Relaxed structures: Immm V3B4(001) on Fm-3m MgO(100)

1 cell of V3B4(001) on 1 of MgO(100), with [010] along [011]; the film is strained by −0.3% and −2.1% in the plane and +0.6% along its normal. The learned potential PET-MAD placed the film on the substrate, for up to three pairs of terminations. DFT then relaxed up to 6 Å on each side of the interface, with the rest of the substrate held and the rest of the film rigid, and the same atoms of each slab alone.

The interface (8 B, 9 Mg, 9 O and 6 V atoms), relaxed in r2SCAN+rVV10:
32
Lattice="2.9591 0 0 0 2.9591 0 0 0 43.2" pbc="T T F"
Mg 2.956 0 6.542
O 1.477 1.479 6.526
Mg 1.477 1.479 8.63
O 2.956 2.958 8.649
O 1.478 1.479 10.742
Mg 2.957 2.959 10.725
O 0 0 12.825
Mg 1.48 1.48 12.825
Mg 0 0 14.917
O 1.48 1.48 14.917
O 0 0 17.01
Mg 1.48 1.48 17.01
Mg 0 0 19.104
O 1.48 1.479 19.106
Mg 1.48 1.479 21.194
O 0.001 2.959 21.206
O 1.481 1.479 23.271
Mg 0.001 2.958 23.326
V 1.481 1.478 25.361
B 0.002 2.958 25.953
B 0.002 1.478 26.896
V 1.481 2.958 27.786
B 0.002 1.478 28.64
B 0.002 2.958 29.571
V 1.482 1.478 30.26
V 0.001 2.958 31.896
B 1.481 1.478 32.583
B 1.48 2.957 33.515
V 0.002 1.478 34.347
B 1.48 2.957 35.249
B 1.479 1.476 36.218
V 2.958 2.958 36.751

The strained slab of Immm V3B4(001) alone (8 B and 6 V atoms), relaxed in r2SCAN+rVV10:
14
Lattice="2.9591 0 0 0 2.9591 0 0 0 25.6" pbc="T T F"
V 1.484 1.477 7.082
B 0.005 2.957 7.682
B 0.005 1.477 8.608
V 1.484 2.957 9.506
B 0.005 1.477 10.36
B 0.005 2.957 11.29
V 1.484 1.477 11.979
V 0.004 2.957 13.616
B 1.483 1.477 14.302
B 1.483 2.956 15.235
V 0.005 1.477 16.067
B 1.483 2.957 16.968
B 1.482 1.475 17.938
V 0.002 2.957 18.471
